Relaxed structures from a DFT study of these cases:
- bis(ethylcyclopentadienyl)ruthenium adsorbed on a full inhibitor layer of bis(dimethylamino)dimethylsilane (bound by SiMe2(NMe2)2 + H* → SiC4H12N* + C2H7N; 1.7 per nm²) on amorphous HfO2 with 6.7 OH per nm²
- the reaction O-H* + Ru(EtCp)2 → O-Ru(EtCp)* + EtCpH (Ru(EtCp)2 = bis(ethylcyclopentadienyl)ruthenium) at a full inhibitor layer of bis(dimethylamino)dimethylsilane (bound by SiMe2(NMe2)2 + H* → SiC4H12N* + C2H7N; 1.7 per nm²) on amorphous HfO2 with 6.7 OH per nm²
- the reaction O-[C4H12NSi]* + Ru(EtCp)2 → O-Ru(EtCp)* + [C4H12NSi]EtCp (Ru(EtCp)2 = bis(ethylcyclopentadienyl)ruthenium) at a full inhibitor layer of bis(dimethylamino)dimethylsilane (bound by SiMe2(NMe2)2 + H* → SiC4H12N* + C2H7N; 1.7 per nm²) on amorphous HfO2 with 6.7 OH per nm²
- bis(ethylcyclopentadienyl)ruthenium adsorbed on a full inhibitor layer of bis(dimethylamino)dimethylsilane (bound by SiMe2(NMe2)2 + H* → SiC4H12N* + C2H7N; 1.7 per nm²), less one molecule per cell, on amorphous HfO2 with 6.7 OH per nm²
- the reaction O-[C4H12NSi]* + Ru(EtCp)2 → O-Ru(EtCp)* + [C4H12NSi]EtCp (Ru(EtCp)2 = bis(ethylcyclopentadienyl)ruthenium) at a full inhibitor layer of bis(dimethylamino)dimethylsilane (bound by SiMe2(NMe2)2 + H* → SiC4H12N* + C2H7N; 1.7 per nm²), less one molecule per cell, on amorphous HfO2 with 6.7 OH per nm²
- the reaction O-H* + Ru(EtCp)2 → O-Ru(EtCp)* + EtCpH (Ru(EtCp)2 = bis(ethylcyclopentadienyl)ruthenium) at a full inhibitor layer of bis(dimethylamino)dimethylsilane (bound by SiMe2(NMe2)2 + H* → SiC4H12N* + C2H7N; 1.7 per nm²), less one molecule per cell, on amorphous HfO2 with 6.7 OH per nm²

They can include metastable forms and reference structures, such as a clean host or a free molecule. Learned potentials proposed many of the starting structures, and made any amorphous part.

A slab (C22H54Hf28N2O63RuSi2), relaxed in r2SCAN+rVV10 with the first 49 atoms held:
172
Lattice="11.0452 0 0 -0.3012 10.8186 0 0 0 32.5" pbc="T T F"
H 3.936 6.808 6
O 4.147 7.473 6.655
H 0.503 1.544 7.021
H 2.618 3.776 7.005
O 1.034 0.885 7.479
O 1.971 3.436 7.627
H 6.892 8.544 7.691
O 1.544 9.102 7.869
O 9.528 8.735 8.066
Hf 3.057 7.979 8.209
H 4.377 10.627 8.22
O 2.018 6.307 8.3
O 4.565 9.685 8.312
O 6.901 8.257 8.61
Hf -0.088 9.996 8.559
O 10.165 4.413 8.75
Hf 2.333 1.742 8.914
O 4.261 1.958 8.916
Hf 1.026 4.792 8.981
H 6.879 6.044 8.958
O 9.872 0.572 9.287
O 6.962 5.309 9.578
O 7.571 2.533 9.751
Hf 8.725 8.243 9.782
O 1.72 0.124 9.932
Hf 5.617 9.168 10.042
O 1.548 3.061 10.13
Hf 8.717 4.309 10.109
O 3.958 7.954 10.117
Hf 5.618 2.347 10.356
O 9.403 6.454 10.389
O 10.53 9.066 10.431
O 5.564 0.263 10.567
Hf 8.797 1.012 10.78
O 7.66 9.826 10.836
O 0.983 5.385 10.872
O 5.046 4.194 10.951
O 6.887 7.56 10.973
O 9.74 2.813 11.216
Hf 6.206 5.764 11.69
O 1.466 8.172 11.661
Hf 0.733 10.249 11.7
Hf -0.152 6.857 11.828
Hf 0.517 3.438 11.92
O 7.726 4.499 11.956
O 4.279 2.079 12.061
O 6.846 1.814 12.203
Hf 3.387 7.977 12.179
O 5.192 9.052 12.168
O 9.967 0.175 12.264
O 4.181 6.121 12.345
O 0.998 1.49 12.353
Hf 5.157 0.299 12.63
O 10.292 5.04 12.6
O 2.787 10.184 12.55
Hf 7.385 8.7 12.74
Hf 4.04 3.962 12.818
O 9.409 8.103 12.793
O 2.074 3.982 13.148
O 6.753 6.896 13.467
O 6.701 10.466 13.48
Hf 7.492 3.151 13.59
O 5.807 4.301 13.612
O 0.454 9.911 13.732
O 0.383 6.879 13.92
Hf 10.795 1.067 13.997
O -0.056 3.158 14.22
O 3.01 8.119 14.243
O 8.868 1.746 14.272
O 4.454 0.088 14.525
Hf 10.239 5.16 14.586
Hf 10.158 8.606 14.747
O 8.291 4.718 14.815
O 7.943 8.773 14.84
Hf 2.256 10.086 14.76
O 3.868 2.797 14.921
H 5.776 4.934 14.923
O 6.556 1.888 15.043
Hf 7.907 0.152 15.133
O 1.567 1.223 15.092
Hf 1.878 3.33 15.116
O 3.226 5.236 15.08
Hf 7.446 6.719 15.374
Hf 1.926 6.809 15.374
O 9.625 10.529 15.396
O 9.482 6.851 15.632
O 0.763 5.041 15.826
O 5.858 5.398 15.839
O 0.996 8.636 15.867
Hf 4.882 1.424 15.98
O 6.234 10.796 16.704
O 3.126 10.74 16.758
Hf 4.189 4.859 16.871
O 6.749 7.653 17.015
H 6.128 9.873 16.993
H 7.986 3.357 17.226
O 2.479 3.545 17.183
O 2.945 6.616 17.202
O 5.077 2.973 17.378
H 6.162 7.167 17.609
H 1.758 3.98 17.657
H 7.833 5.038 17.727
H 2.949 7.401 17.814
H 0.133 10.158 17.777
H 0.836 1.046 17.957
H 5.816 3.134 18.047
C 8.025 4.027 18.093
Si 2.536 10.535 18.276
C 1.015 0.049 18.369
H 9.036 4.008 18.514
O 5.053 5.495 18.592
H 4.977 9.116 18.581
N 2.895 8.899 18.861
H 7.45 1.6 19.061
H 3.482 1.931 19.142
N 7.017 3.66 19.09
H 4.829 0.808 19.325
C 4.277 8.723 19.32
H 0.652 0.04 19.4
C 3.743 0.904 19.402
H 4.492 7.658 19.44
H 2.295 5.269 19.462
H 0.95 8.424 19.519
H 10.841 6.293 19.59
H 7.729 6.751 19.619
C 7.37 2.426 19.78
Si 6.025 4.944 19.776
C 1.442 4.81 19.942
C 1.973 8.429 19.895
C 0.125 5.362 20.027
H 2.231 7.411 20.199
H 8.333 2.506 20.297
H 4.467 9.229 20.278
H 3.471 0.724 20.448
C 7.071 6.356 20.398
H 6.604 2.162 20.509
C 1.436 3.554 20.625
H 2.281 2.896 20.74
H 6.442 7.184 20.738
H 4.58 3.241 20.841
C 10.363 4.448 20.771
H 2.006 9.054 20.804
H 9.316 4.575 21.002
H 10.236 1.417 21.124
C 0.122 3.321 21.142
C 5.031 4.185 21.155
H 7.688 6.051 21.245
H 4.21 4.851 21.435
H 1.5 0.963 21.906
C 10.694 2.094 21.857
H 5.631 3.993 22.048
Ru 0.944 5.138 22.039
H 9.409 7.423 22.126
C 0.749 1.347 22.6
H 9.895 2.376 22.55
H 3.33 6.734 22.667
H 0.957 8.001 22.661
H 0.341 0.495 23.147
C 2.413 6.362 23.1
C 1.156 7.037 23.103
C 9.272 7.676 23.18
H 1.254 2.007 23.308
H 8.207 7.835 23.356
H 9.783 8.623 23.366
C 2.247 5.121 23.787
C 0.199 6.22 23.786
H 3.017 4.384 23.957
H 9.205 5.67 23.979
C 9.818 6.572 24.075
C 0.884 5.035 24.208
H 0.441 4.22 24.763
H 9.737 6.883 25.124

A slab (C22H54Hf28N2O63RuSi2), relaxed in r2SCAN+rVV10 with the first 49 atoms held:
172
Lattice="11.0452 0 0 -0.3012 10.8186 0 0 0 32.5" pbc="T T F"
H 3.936 6.808 6
O 4.147 7.473 6.655
H 0.503 1.544 7.021
H 2.618 3.776 7.005
O 1.034 0.885 7.479
O 1.971 3.436 7.627
H 6.892 8.544 7.691
O 1.544 9.102 7.869
O 9.528 8.735 8.066
Hf 3.057 7.979 8.209
H 4.377 10.627 8.22
O 2.018 6.307 8.3
O 4.565 9.685 8.312
O 6.901 8.257 8.61
Hf -0.088 9.996 8.559
O 10.165 4.413 8.75
Hf 2.333 1.742 8.914
O 4.261 1.958 8.916
Hf 1.026 4.792 8.981
H 6.879 6.044 8.958
O 9.872 0.572 9.287
O 6.962 5.309 9.578
O 7.571 2.533 9.751
Hf 8.725 8.243 9.782
O 1.72 0.124 9.932
Hf 5.617 9.168 10.042
O 1.548 3.061 10.13
Hf 8.717 4.309 10.109
O 3.958 7.954 10.117
Hf 5.618 2.347 10.356
O 9.403 6.454 10.389
O 10.53 9.066 10.431
O 5.564 0.263 10.567
Hf 8.797 1.012 10.78
O 7.66 9.826 10.836
O 0.983 5.385 10.872
O 5.046 4.194 10.951
O 6.887 7.56 10.973
O 9.74 2.813 11.216
Hf 6.206 5.764 11.69
O 1.466 8.172 11.661
Hf 0.733 10.249 11.7
Hf -0.152 6.857 11.828
Hf 0.517 3.438 11.92
O 7.726 4.499 11.956
O 4.279 2.079 12.061
O 6.846 1.814 12.203
Hf 3.387 7.977 12.179
O 5.192 9.052 12.168
O 9.963 0.172 12.267
O 4.184 6.121 12.348
O 0.993 1.489 12.353
O 2.787 10.181 12.544
Hf 5.152 0.299 12.63
O 10.294 5.041 12.604
Hf 7.391 8.714 12.731
Hf 4.04 3.964 12.82
O 9.411 8.101 12.785
O 2.075 3.975 13.152
O 6.758 6.9 13.462
O 6.693 10.47 13.481
Hf 7.495 3.145 13.593
O 5.81 4.297 13.607
O 0.453 9.91 13.735
O 0.377 6.883 13.926
Hf 10.794 1.067 14.001
O -0.059 3.159 14.226
O 3.01 8.118 14.241
O 8.866 1.739 14.272
O 4.442 0.099 14.522
Hf 10.232 5.162 14.589
Hf 10.157 8.604 14.745
O 8.292 4.707 14.82
O 7.958 8.788 14.817
Hf 2.256 10.08 14.764
H 5.813 4.896 14.917
O 3.874 2.8 14.952
Hf 7.904 0.148 15.136
O 1.568 1.223 15.092
O 6.554 1.891 15.056
Hf 1.881 3.324 15.123
O 3.246 5.234 15.071
Hf 7.41 6.742 15.356
Hf 1.935 6.801 15.371
O 9.628 10.53 15.409
O 9.451 6.857 15.636
O 0.764 5.05 15.824
O 5.895 5.354 15.839
O 0.997 8.625 15.875
Hf 4.888 1.403 15.996
O 6.213 10.76 16.689
O 6.5 7.814 16.811
O 3.111 10.691 16.751
Hf 4.21 4.837 16.858
H 6.087 9.813 16.909
O 2.46 3.567 17.182
O 2.967 6.588 17.197
H 7.885 3.688 17.316
O 5.024 2.941 17.415
H 5.934 7.314 17.416
H 1.753 4.042 17.638
H 0.096 10.613 17.612
H 2.963 7.39 17.786
H 7.995 2.08 18.035
H 8.454 5.973 18.005
H 1.066 1.35 18.116
H 5.713 3.059 18.154
C 1.046 0.28 18.344
C 8.014 3.153 18.26
Si 2.499 10.488 18.265
O 5.217 5.554 18.485
H 0.567 8.302 18.514
H 9.001 3.397 18.671
N 2.587 8.801 18.827
C 8.037 6.16 18.997
H 7.87 7.236 19.078
H 3.734 1.739 19.191
N 6.913 3.468 19.18
H 0.614 0.155 19.341
H 4.931 0.444 19.301
C 1.319 8.238 19.301
C 3.87 0.68 19.412
Si 6.5 5.183 19.408
H 4.627 8.849 19.367
H 2.989 5.311 19.593
H 1.462 7.187 19.566
H 0.277 5.226 19.713
H 8.813 5.883 19.718
C 3.674 8.488 19.76
H 3.76 7.404 19.884
H 6.928 1.522 19.962
C 0.963 4.563 20.224
C 2.391 4.607 20.152
H 0.934 8.749 20.196
C 6.856 2.554 20.317
H 3.6 0.517 20.459
H 9.913 2.358 20.581
H 5.905 2.657 20.84
H 3.523 8.93 20.757
H 7.66 2.717 21.042
C 2.896 3.548 20.963
H 3.935 3.299 21.108
C 0.584 3.483 21.086
C 6.098 5.488 21.205
H 9.571 3.917 21.307
C 10.232 3.044 21.376
H 6.028 6.57 21.356
H 10.052 6.694 21.443
C 1.789 2.859 21.538
H 5.144 5.06 21.519
H 6.883 5.115 21.87
H 1.852 2.01 22.201
Ru 1.784 4.935 22.211
H 8.612 7.209 22.336
H 1.412 7.83 22.27
C 9.702 7.169 22.361
H 10.072 8.197 22.361
C 10.058 2.359 22.725
H 10.63 1.43 22.771
H 9.011 2.107 22.905
H 3.853 6.883 22.881
C 1.617 6.992 22.917
C 2.914 6.491 23.24
H 10.405 3.005 23.532
H 9.705 5.426 23.636
C 0.636 6.194 23.591
C 10.199 6.402 23.58
C 2.747 5.376 24.116
C 1.346 5.195 24.331
H 3.539 4.778 24.542
H 9.908 6.939 24.492
H 0.895 4.438 24.956

A slab (C22H54Hf28N2O63RuSi2), relaxed in r2SCAN+rVV10 with the first 49 atoms held:
172
Lattice="11.0452 0 0 -0.3012 10.8186 0 0 0 32.5" pbc="T T F"
H 3.936 6.808 6
O 4.147 7.473 6.655
H 0.503 1.544 7.021
H 2.618 3.776 7.005
O 1.034 0.885 7.479
O 1.971 3.436 7.627
H 6.892 8.544 7.691
O 1.544 9.102 7.869
O 9.528 8.735 8.066
Hf 3.057 7.979 8.209
H 4.377 10.627 8.22
O 2.018 6.307 8.3
O 4.565 9.685 8.312
O 6.901 8.257 8.61
Hf -0.088 9.996 8.559
O 10.165 4.413 8.75
Hf 2.333 1.742 8.914
O 4.261 1.958 8.916
Hf 1.026 4.792 8.981
H 6.879 6.044 8.958
O 9.872 0.572 9.287
O 6.962 5.309 9.578
O 7.571 2.533 9.751
Hf 8.725 8.243 9.782
O 1.72 0.124 9.932
Hf 5.617 9.168 10.042
O 1.548 3.061 10.13
Hf 8.717 4.309 10.109
O 3.958 7.954 10.117
Hf 5.618 2.347 10.356
O 9.403 6.454 10.389
O 10.53 9.066 10.431
O 5.564 0.263 10.567
Hf 8.797 1.012 10.78
O 7.66 9.826 10.836
O 0.983 5.385 10.872
O 5.046 4.194 10.951
O 6.887 7.56 10.973
O 9.74 2.813 11.216
Hf 6.206 5.764 11.69
O 1.466 8.172 11.661
Hf 0.733 10.249 11.7
Hf -0.152 6.857 11.828
Hf 0.517 3.438 11.92
O 7.726 4.499 11.956
O 4.279 2.079 12.061
O 6.846 1.814 12.203
Hf 3.387 7.977 12.179
O 5.192 9.052 12.168
O 9.966 0.174 12.265
O 4.18 6.118 12.341
O 0.996 1.489 12.353
O 2.787 10.183 12.548
Hf 5.154 0.298 12.631
O 10.293 5.04 12.6
Hf 7.386 8.703 12.737
Hf 4.038 3.966 12.815
O 9.409 8.101 12.791
O 2.074 3.978 13.15
O 6.75 6.897 13.464
O 6.699 10.466 13.479
Hf 7.491 3.147 13.593
O 5.805 4.298 13.611
O 0.454 9.909 13.732
O 0.383 6.879 13.92
Hf 10.795 1.067 13.998
O -0.057 3.157 14.222
O 3.01 8.116 14.242
O 8.868 1.744 14.274
O 4.449 0.088 14.525
Hf 10.238 5.16 14.585
Hf 10.158 8.604 14.747
O 8.291 4.716 14.814
O 7.945 8.774 14.833
Hf 2.254 10.084 14.763
O 3.869 2.799 14.941
H 5.778 4.929 14.915
O 6.553 1.884 15.044
Hf 7.907 0.149 15.132
O 1.566 1.22 15.093
Hf 1.878 3.329 15.121
O 3.23 5.233 15.075
Hf 7.44 6.721 15.366
Hf 1.931 6.805 15.377
O 9.625 10.527 15.397
O 9.477 6.851 15.632
O 0.763 5.044 15.824
O 5.861 5.39 15.834
O 0.998 8.633 15.867
Hf 4.881 1.416 15.988
O 6.235 10.787 16.703
O 3.128 10.733 16.762
Hf 4.194 4.842 16.867
O 6.716 7.676 16.983
H 6.134 9.86 16.984
O 2.464 3.551 17.184
O 2.951 6.597 17.205
H 7.925 2.919 17.33
O 5.053 2.952 17.396
H 7.711 4.65 17.46
H 6.14 7.181 17.581
H 1.75 4 17.658
H 2.969 7.386 17.812
H 0.142 10.101 17.788
H 0.82 0.997 17.953
C 7.961 3.759 18.035
H 5.759 3.086 18.108
Si 2.541 10.517 18.281
C 1.015 0.005 18.371
H 8.987 3.853 18.41
O 5.111 5.493 18.56
H 4.998 9.126 18.6
N 2.915 8.881 18.853
N 6.987 3.569 19.11
H 3.438 1.916 19.194
H 7.943 6.637 19.25
H 4.813 0.817 19.345
H 7.303 1.498 19.282
H 0.109 6.026 19.267
C 4.294 8.716 19.325
C 3.725 0.888 19.423
H 4.521 7.652 19.438
H 0.357 10.817 19.405
H 0.967 8.374 19.482
Si 6.137 4.992 19.72
H 2.618 5.086 19.66
C 0.379 5.149 19.835
C 7.292 2.393 19.916
C 1.987 8.375 19.865
C 1.704 4.645 20.033
C 7.333 6.366 20.116
H 2.249 7.349 20.136
H 4.468 9.213 20.292
H 8.275 2.462 20.397
H 6.796 7.269 20.422
H 3.457 0.674 20.463
C 10.522 4.269 20.509
H 9.45 4.381 20.547
H 6.538 2.249 20.688
C 1.607 3.454 20.816
H 2.011 8.97 20.794
H 8.004 6.088 20.933
H 4.608 3.551 21.024
H 10.353 1.302 21.11
H 2.434 2.84 21.132
C 0.229 3.21 21.114
C 5.191 4.453 21.23
H 4.482 5.232 21.524
C 10.715 2.032 21.847
Ru 0.837 5.135 21.971
H 5.842 4.249 22.084
H 1.504 0.931 22.216
H 9.833 2.351 22.412
H 0.364 8 22.366
H 2.894 7.105 22.67
C 0.666 1.353 22.776
H 8.698 4.522 22.858
H 8.991 7.022 22.883
C 0.666 7.109 22.895
C 2.002 6.634 23.056
H 0.196 0.537 23.328
H 1.072 2.069 23.494
C 10.821 6.209 23.563
C 9.345 6.401 23.711
C 8.54 5.108 23.766
C 1.95 5.432 23.824
H 7.474 5.318 23.863
H 2.796 4.831 24.119
C 0.58 5.172 24.138
H 8.834 4.489 24.616
H 9.159 6.979 24.625
H 0.215 4.338 24.719

A slab (C8H36Hf28N2O63Si2), relaxed in r2SCAN+rVV10 with the first 49 atoms held:
139
Lattice="11.0452 0 0 -0.3012 10.8186 0 0 0 30" pbc="T T F"
H 3.936 6.808 6
O 4.147 7.473 6.655
H 0.503 1.544 7.021
H 2.618 3.776 7.005
O 1.034 0.885 7.479
O 1.971 3.436 7.627
H 6.892 8.544 7.691
O 1.544 9.102 7.87
O 9.528 8.735 8.066
Hf 3.057 7.979 8.209
H 4.377 10.627 8.22
O 2.018 6.307 8.3
O 4.565 9.685 8.312
O 6.901 8.257 8.61
Hf -0.088 9.996 8.559
O 10.165 4.413 8.75
Hf 2.333 1.742 8.914
O 4.261 1.958 8.916
Hf 1.026 4.792 8.981
H 6.879 6.044 8.958
O 9.872 0.572 9.287
O 6.962 5.309 9.578
O 7.571 2.533 9.751
Hf 8.725 8.243 9.782
O 1.72 0.124 9.932
Hf 5.617 9.168 10.042
O 1.548 3.061 10.13
Hf 8.717 4.309 10.109
O 3.958 7.954 10.117
Hf 5.618 2.347 10.356
O 9.403 6.454 10.389
O 10.53 9.066 10.431
O 5.564 0.263 10.567
Hf 8.797 1.012 10.78
O 7.66 9.826 10.836
O 0.983 5.385 10.872
O 5.046 4.194 10.951
O 6.887 7.56 10.973
O 9.74 2.813 11.216
Hf 6.206 5.764 11.69
O 1.466 8.172 11.661
Hf 0.733 10.249 11.7
Hf -0.152 6.857 11.828
Hf 0.517 3.438 11.92
O 7.726 4.499 11.956
O 4.279 2.079 12.061
O 6.846 1.814 12.203
Hf 3.387 7.977 12.179
O 5.192 9.052 12.168
O 9.966 0.172 12.264
O 4.179 6.118 12.344
O 0.995 1.488 12.352
O 2.789 10.185 12.547
Hf 5.151 0.298 12.633
O 10.292 5.038 12.6
Hf 7.384 8.703 12.738
Hf 4.038 3.969 12.814
O 9.409 8.102 12.79
O 2.075 3.962 13.151
O 6.75 6.896 13.465
O 6.695 10.465 13.483
Hf 7.491 3.144 13.595
O 5.805 4.291 13.609
O 0.457 9.911 13.732
O 0.383 6.877 13.915
Hf 10.794 1.066 13.996
O -0.057 3.157 14.226
O 3.019 8.122 14.239
O 8.867 1.74 14.27
O 4.446 0.097 14.53
Hf 10.237 5.158 14.585
Hf 10.16 8.603 14.743
O 8.293 4.713 14.817
O 7.946 8.774 14.834
Hf 2.255 10.086 14.765
H 5.789 4.919 14.914
O 3.873 2.8 14.978
Hf 7.908 0.147 15.135
O 1.568 1.222 15.093
O 6.559 1.886 15.06
Hf 1.883 3.325 15.122
O 3.233 5.225 15.055
Hf 7.441 6.721 15.369
Hf 1.94 6.805 15.36
O 9.627 10.525 15.395
O 9.478 6.85 15.628
O 0.764 5.048 15.825
O 5.872 5.379 15.832
O 1.003 8.627 15.858
Hf 4.891 1.404 16.009
O 6.234 10.77 16.705
O 3.115 10.728 16.773
Hf 4.199 4.834 16.856
O 6.711 7.669 16.985
H 6.131 9.841 16.98
O 2.432 3.61 17.208
O 2.97 6.603 17.172
O 5.031 2.939 17.423
H 1.709 4.171 17.522
H 8.124 2.938 17.615
H 7.667 4.632 17.564
H 6.132 7.172 17.579
H 0.112 9.979 17.74
H 3.011 7.399 17.769
H 0.73 0.884 17.896
H 5.725 3.063 18.157
C 7.957 3.825 18.239
Si 2.489 10.479 18.276
C 0.651 10.722 18.326
O 5.095 5.522 18.539
H 8.904 4.092 18.727
H 4.976 9.225 18.725
N 2.902 8.845 18.832
H 3.267 1.898 19.196
N 6.886 3.573 19.204
H 0.95 8.189 19.266
C 3.584 0.884 19.449
H 4.676 0.86 19.422
H 7.784 6.706 19.4
H 4.543 7.674 19.44
C 4.258 8.728 19.38
H 0.279 10.709 19.354
H 7.48 1.589 19.546
C 1.937 8.205 19.728
Si 6.016 5.008 19.772
H 2.242 7.17 19.913
C 7.236 2.492 20.118
C 7.227 6.335 20.264
H 4.344 9.173 20.383
H 3.275 0.672 20.478
H 8.108 2.736 20.742
H 6.717 7.192 20.713
H 1.862 8.708 20.705
H 6.397 2.26 20.772
H 4.306 3.646 20.936
H 7.947 5.958 20.997
C 4.954 4.483 21.207
H 4.31 5.318 21.498
H 5.536 4.194 22.084

A slab (C8H36Hf28N2O63Si2), relaxed in r2SCAN+rVV10 with the first 49 atoms held:
139
Lattice="11.0452 0 0 -0.3012 10.8186 0 0 0 30" pbc="T T F"
H 3.936 6.808 6
O 4.147 7.473 6.655
H 0.503 1.544 7.021
H 2.618 3.776 7.005
O 1.034 0.885 7.479
O 1.971 3.436 7.627
H 6.892 8.544 7.691
O 1.544 9.102 7.87
O 9.528 8.735 8.066
Hf 3.057 7.979 8.209
H 4.377 10.627 8.22
O 2.018 6.307 8.3
O 4.565 9.685 8.312
O 6.901 8.257 8.61
Hf -0.088 9.996 8.559
O 10.165 4.413 8.75
Hf 2.333 1.742 8.914
O 4.261 1.958 8.916
Hf 1.026 4.792 8.981
H 6.879 6.044 8.958
O 9.872 0.572 9.287
O 6.962 5.309 9.578
O 7.571 2.533 9.751
Hf 8.725 8.243 9.782
O 1.72 0.124 9.932
Hf 5.617 9.168 10.042
O 1.548 3.061 10.13
Hf 8.717 4.309 10.109
O 3.958 7.954 10.117
Hf 5.618 2.347 10.356
O 9.403 6.454 10.389
O 10.53 9.066 10.431
O 5.564 0.263 10.567
Hf 8.797 1.012 10.78
O 7.66 9.826 10.836
O 0.983 5.385 10.872
O 5.046 4.194 10.951
O 6.887 7.56 10.973
O 9.74 2.813 11.216
Hf 6.206 5.764 11.69
O 1.466 8.172 11.661
Hf 0.733 10.249 11.7
Hf -0.152 6.857 11.828
Hf 0.517 3.438 11.92
O 7.726 4.499 11.956
O 4.279 2.079 12.061
O 6.846 1.814 12.203
Hf 3.387 7.977 12.179
O 5.192 9.052 12.168
O 9.979 0.181 12.247
O 1.008 1.512 12.368
O 4.153 6.123 12.378
O 2.777 10.188 12.55
Hf 5.173 0.307 12.635
O 10.299 5.044 12.606
Hf 4.034 3.928 12.783
O 9.39 8.107 12.768
Hf 7.365 8.692 12.751
O 2.075 4.101 13.231
O 6.733 6.892 13.471
O 6.676 10.464 13.495
Hf 7.457 3.17 13.61
O 5.787 4.334 13.567
O 0.433 9.91 13.736
O 0.367 6.919 13.918
Hf 10.734 1.052 13.983
O -0.083 3.14 14.222
O 8.821 1.729 14.268
O 2.973 8.143 14.252
O 4.399 0.203 14.502
Hf 10.291 5.169 14.583
Hf 10.092 8.601 14.724
Hf 2.254 10.133 14.746
O 3.85 2.981 14.813
O 8.336 4.692 14.804
O 7.932 8.771 14.819
O 6.493 1.919 15.018
O 1.52 1.199 15.081
Hf 1.849 3.218 15.128
H 5.71 4.851 15.11
Hf 7.851 0.158 15.157
Hf 7.403 6.652 15.386
O 9.583 10.535 15.392
Hf 1.878 6.972 15.473
O 9.478 6.833 15.622
O 0.944 5.05 15.711
O 0.946 8.674 15.917
Hf 4.804 1.541 15.997
O 5.893 5.319 15.964
O 3.314 6.225 16.547
O 3.367 0.045 16.718
O 6.421 0.033 16.677
O 2.693 3.314 17.043
H 8.253 3.835 17.024
O 6.79 7.689 16.969
H 5.959 9.949 16.998
H 8.443 2.126 17.412
O 5.268 2.868 17.499
Hf 4.368 4.821 17.481
H 0.032 10.601 17.509
H 6.375 7.163 17.67
C 8.476 3.139 17.834
H 2.201 3.432 17.867
H 6.14 2.946 18.039
H 0.855 1.357 18.102
H 9.502 3.311 18.193
H 8.952 6.053 18.237
Si 2.42 10.594 18.232
C 0.929 0.279 18.277
O 5.881 5.494 18.642
H 0.551 8.4 18.573
N 2.582 8.929 18.642
H 1.678 7.033 18.693
H 4.041 7.428 18.75
H 4.679 9.067 18.754
N 7.48 3.249 18.9
C 1.484 8.063 19.024
O 3.258 4.75 19.145
C 3.86 8.441 19.116
H 0.484 0.071 19.254
H 7.549 1.196 19.329
H 3.559 1.877 19.309
C 8.638 5.955 19.28
H 4.782 0.613 19.373
C 3.708 0.803 19.445
Si 7.12 4.895 19.497
H 8.448 6.968 19.645
H 9.482 5.55 19.844
C 7.624 2.152 19.858
H 3.494 5.149 19.983
H 1.345 8.023 20.117
H 3.92 8.416 20.218
H 8.592 2.174 20.377
H 3.399 0.544 20.462
H 6.829 2.187 20.602
C 6.647 4.759 21.292
H 5.744 4.157 21.422
H 6.434 5.759 21.677
H 7.436 4.326 21.91
